Relaxed point defects in TaAgCu2Te2Se2 (Cmm2)

Each is one defect in a periodic cell, named by the atoms that it adds and removes. Nearby atoms may have rearranged, and its site needn't be the most stable one. Unless it was free, the lattice is the bulk crystal's, which may come from another functional.

One interstitial H atom (Ag6Cu12HSe12Ta6Te12, charge +1), loosely relaxed in r2SCAN:
49
Lattice="0 8.4027 6.2351 0 -8.4027 6.2351 12.2932 -4.2013 0" pbc="T T T"
Ta 12.268 -4.186 0.004
Te 10.062 -4.179 1.508
Te 6.295 -4.081 1.496
Te 2.196 0.005 1.485
Ag 4.068 -4.193 3.126
Ag 12.286 -4.204 3.139
Ag 8.156 0.019 3.134
Se 12.266 -10.551 4.887
Se 8.2 -6.341 4.878
Se 4.083 -6.227 4.869
Se 12.283 -6.238 4.884
Se 4.053 -2.155 4.853
Se 8.21 -2.02 4.869
Se 0.007 2.038 4.877
Se 8.15 2.024 4.948
Se 4.111 2.191 4.886
Se 12.253 2.177 4.881
Cu 6.125 -2.146 6.107
Cu 10.225 -10.481 6.232
Ta 8.187 -8.376 6.245
Cu 2.03 -6.3 6.212
Cu 6.139 -6.283 6.19
Cu 10.243 -6.292 6.226
Ta 4.068 -4.191 6.225
Cu 2.026 -2.095 6.227
Cu 10.261 -2.11 6.211
Ta 0 0.003 6.237
Cu 2.057 2.1 6.221
Ta 4.069 4.239 6.23
Cu 2.006 6.311 6.214
Ta 8.221 -0.025 6.25
Cu 10.227 2.121 6.256
Cu 6.155 2.165 6.29
H 5.489 1.604 7.615
Te 5.956 -8.37 7.718
Te 10.39 -8.382 7.748
Te 1.87 -4.202 7.724
Te 6.307 -4.173 7.7
Te 10.076 -4.194 7.731
Te 2.212 0.003 7.734
Te 10.425 -0.006 7.715
Te 1.867 4.206 7.715
Te 5.984 -0.145 7.818
Ag 4.096 -4.184 9.355
Ag 12.285 -4.182 9.378
Ag 8.246 0.037 9.385
Se 4.046 -2.146 11.095
Se 8.188 -2.004 11.109
Cu 6.107 -2.026 12.395

One interstitial H atom (Ag6Cu12HSe12Ta6Te12, charge -1), relaxed in r2SCAN:
49
Lattice="0 8.4027 6.2351 0 -8.4027 6.2351 12.2932 -4.2013 0" pbc="T T T"
Te 10.075 -4.205 1.456
Te 2.208 0.001 1.501
Ag 12.267 -4.196 3.126
Ag 8.201 -0.011 3.143
Ag 4.099 -4.182 3.158
Se 0.014 -6.367 4.872
Se 8.194 -6.363 4.9
Se 4.089 -6.229 4.897
Se 4.085 -2.155 4.905
Se 0.058 -2.14 4.86
Se 8.189 -2.042 4.891
Se 8.197 2.033 4.881
Se 0.072 2.145 4.854
Se 4.093 2.159 4.91
Se 0.027 6.366 4.873
H 10.719 -4.182 5.058
Ta 12.167 -4.197 6.108
Cu 10.252 -10.503 6.195
Ta 8.197 -8.4 6.246
Cu 2.039 -6.292 6.241
Cu 6.138 -6.296 6.224
Cu 10.266 -6.314 6.228
Cu 6.139 -2.094 6.224
Cu 10.259 -2.094 6.198
Cu 2.008 -2.049 6.248
Ta 8.209 -0.002 6.245
Cu 6.153 2.097 6.218
Cu 10.263 2.09 6.2
Cu 2.052 6.294 6.239
Ta 4.086 -4.191 6.256
Cu 2.012 2.046 6.254
Ta 4.1 4.193 6.259
Te 5.981 -8.4 7.734
Te 10.411 -8.416 7.726
Te 1.886 -4.186 7.744
Te 6.308 -4.195 7.736
Te 5.99 0.002 7.73
Te 10.417 -0.001 7.722
Te 1.895 4.188 7.744
Te 6.315 4.196 7.74
Te 10.047 -4.201 7.793
Te 2.274 0 7.771
Ag 0.017 -0.001 9.309
Ag 4.097 -4.22 9.389
Ag 8.204 0.023 9.373
Se 4.099 -2.175 11.134
Se 8.191 -2.027 11.114
Cu 6.15 -2.104 12.467
Ta 0.007 -0.001 12.456

One interstitial H atom (Ag12Cu24HSe24Ta12Te24, atomic moments summing to 0.7 μB), loosely relaxed in r2SCAN:
97
Lattice="-4.0977 -12.604 -6.2351 4.0977 -12.604 6.2351 -8.1954 0 12.4703" pbc="T T T"
Ag -4.117 -12.625 -3.099
Se -4.11 -14.66 -1.352
Se -4.142 -10.587 -1.367
Cu -2.069 -10.528 -0.092
Cu -2.039 -18.93 -0.002
Ta -0.007 -16.826 0.011
Cu -6.161 -14.715 -0.013
Cu -2.057 -14.733 -0.014
Ta -4.115 -12.62 -0.002
Cu -6.181 -10.533 -0.015
Cu -2.017 -6.348 -0.008
Ta -0.006 -0.012 0.014
H 0.52 -10.104 1.015
Te -1.895 -21.03 1.505
Te -5.994 -16.808 1.498
Te -2.213 -16.825 1.503
Te -6.313 -12.624 1.506
Te -1.893 -12.609 1.461
Te -2.202 -8.453 1.49
Te -5.993 -8.428 1.483
Te -1.88 -4.234 1.502
Ag -4.11 -21.028 3.144
Ag -0.003 -16.827 3.147
Ag -4.084 -12.609 3.134
Ag 0.031 -8.346 3.141
Ag -4.092 -4.201 3.141
Se -4.15 -23.052 4.899
Se -4.093 -18.979 4.877
Se 0.011 -18.866 4.896
Se 0.002 -14.796 4.9
Se -8.187 -14.749 4.891
Se -4.089 -14.641 4.89
Se -4.092 -10.572 4.88
Se -8.193 -10.442 4.892
Se -0.003 -10.427 4.878
Se -0.003 -6.357 4.911
Se -4.102 -6.234 4.887
Se -4.105 -2.164 4.883
Ta -4.113 -21.01 6.243
Cu -6.128 -18.876 6.221
Cu -2.055 -18.927 6.219
Ta -8.187 -16.786 6.245
Cu -10.242 -14.69 6.226
Cu -6.132 -14.693 6.226
Cu -2.053 -14.723 6.24
Cu 2.063 -14.739 6.225
Ta -4.098 -12.603 6.246
Cu -10.255 -10.511 6.223
Cu -6.131 -10.49 6.224
Cu -2.055 -10.509 6.225
Cu 2.041 -10.525 6.226
Ta -8.199 -8.404 6.241
Cu -6.148 -6.29 6.223
Cu -2.064 -6.306 6.23
Ta -4.107 -4.198 6.244
Ta 0.005 -16.834 6.253
Ta -0.006 -8.405 6.25
Te -6.315 -20.973 7.739
Te -10.401 -16.784 7.731
Te -5.978 -16.787 7.739
Te -2.208 -16.829 7.736
Te -10.092 -12.601 7.742
Te -6.31 -12.59 7.729
Te -1.902 -12.607 7.748
Te 1.874 -12.632 7.724
Te -10.415 -8.408 7.722
Te -5.989 -8.388 7.73
Te -2.218 -8.408 7.734
Te -6.316 -4.189 7.732
Ag -4.093 -21.016 9.376
Ag -8.195 -16.81 9.375
Ag -4.118 -12.564 9.401
Ag -8.208 -8.358 9.366
Ag -4.103 -4.175 9.373
Se -8.262 -10.449 10.968
Se -8.203 -23.182 11.128
Se -4.101 -18.975 11.118
Se -8.205 -18.855 11.112
Se -8.199 -14.787 11.128
Se -4.107 -14.628 11.13
Se -8.183 -6.394 11.144
Se -4.083 -6.209 11.113
Se -8.184 -2.053 11.129
Se -4.223 -10.557 11.206
Cu -6.161 -18.926 12.446
Cu -6.153 -6.258 12.434
Cu -6.155 -14.746 12.465
Cu -2.048 -14.687 12.461
Ta -4.139 -12.615 12.518
Cu -2.121 -10.472 12.47
Ta -8.166 -8.509 12.507
Cu -6.288 -10.542 12.64
Te -5.991 -16.843 13.968
Te -1.9 -12.584 13.962
Te -5.902 -8.241 14.015
Te -6.313 -12.71 14.053
Ag -4.069 -12.62 15.638
